Relaxed surfaces of SnSb2Bi2 (P-3m1)

Miller indices refer to the conventional cell with roughly a = 4.4 Å, c = 27.8 Å. A slab's termination, or an adsorbate's site, needn't be the most stable one. Unless it was free, the lattice is the bulk crystal's, which may come from another functional.

A (0001) slab (6 Bi, 6 Sb and 3 Sn atoms), relaxed in r2SCAN with the first 9 atoms held:
15
Lattice="4.4549 0 0 -2.2275 3.8581 0 0 0 40.8722" pbc="T T F"
Sb 2.227 1.286 12.428
Sn 0 0 14.233
Sb 0 2.572 16.038
Sn 2.227 1.286 17.56
Sb 0 0 19.66
Bi 0 2.572 21.236
Sb 2.227 1.286 23.64
Bi 0 0 25.193
Bi 0 2.572 27.82
Bi 2.227 1.286 7.189
Sb 0 0 8.756
Sn 0 2.572 10.916
Bi 2.227 1.286 29.456
Bi 0 0 32.14
Sb 0 2.572 33.692

A (0001) slab (6 Bi, 6 Sb and 3 Sn atoms), relaxed in r2SCAN with the first 9 atoms held:
15
Lattice="4.4549 0 0 -2.2275 3.8581 0 0 0 40.6493" pbc="T T F"
Sb 0 2.572 13.052
Bi 2.227 1.286 15.456
Sb 0 0 17.032
Sn 0 2.572 19.132
Sb 2.227 1.286 20.654
Sn 0 0 22.459
Sb 0 2.572 24.264
Sn 2.227 1.286 25.786
Sb 0 0 27.886
Bi 0 2.572 7.184
Bi 2.227 1.286 8.825
Bi 0 0 11.5
Bi 0 2.572 29.453
Sb 2.227 1.286 31.892
Bi 0 0 33.447

A (01-15) slab (24 Bi, 24 Sb and 12 Sn atoms), relaxed in r2SCAN with the first 30 atoms held:
60
Lattice="4.4549 0 0 -2.2275 34.6767 0 0 0 24.8359" pbc="T T F"
Bi 2.227 21.703 10.436
Bi 2.227 16.984 10.5
Sn 2.227 26.189 10.528
Sb 0 23.729 10.628
Bi 2.227 12.006 10.737
Sb 0 18.99 10.705
Sb 0 28.169 10.75
Sn 2.227 30.384 10.815
Sb 2.227 7.102 10.925
Bi 0 14.086 10.892
Sb 0 32.599 10.88
Sb 2.227 2.363 11.002
Bi 0 9.108 11.13
Sn 2.227 34.58 11.102
Bi 0 4.389 11.194
Bi 0 23.849 13.642
Bi 0 19.13 13.706
Sn 0 28.335 13.734
Sb 2.227 25.875 13.834
Bi 0 14.152 13.943
Sb 2.227 21.137 13.911
Sb 2.227 30.315 13.956
Sn 0 32.531 14.021
Sb 0 0.069 14.086
Sb 0 9.248 14.131
Bi 2.227 16.232 14.099
Sb 0 4.509 14.208
Sn 2.227 2.049 14.308
Bi 2.227 11.254 14.336
Bi 2.227 6.535 14.4
Sb 2.227 21.386 7.458
Sb 2.227 16.51 7.564
Sb 2.227 26.019 7.587
Bi 2.227 11.553 7.726
Bi 0 14.563 7.748
Bi 0 19.421 7.652
Sn 0 24.094 7.696
Sn 0 28.34 7.794
Bi 0 9.532 7.928
Sb 2.227 30.441 7.86
Sn 0 32.461 7.935
Bi 2.227 2.137 8.037
Bi 2.227 6.693 7.967
Sb 0 0.153 8.132
Sb 0 4.765 8.058
Sb 0 28.085 16.704
Sb 0 23.473 16.778
Bi 2.227 26.101 16.799
Bi 0 18.706 16.908
Bi 2.227 21.545 16.869
Sn 2.227 30.454 16.9
Sb 0 32.474 16.976
Sn 2.227 34.575 17.042
Sn 0 4.144 17.14
Bi 0 13.676 17.088
Bi 2.227 16.685 17.109
Sb 2.227 2.219 17.249
Bi 0 8.818 17.184
Sb 2.227 11.728 17.272
Sb 2.227 6.852 17.378
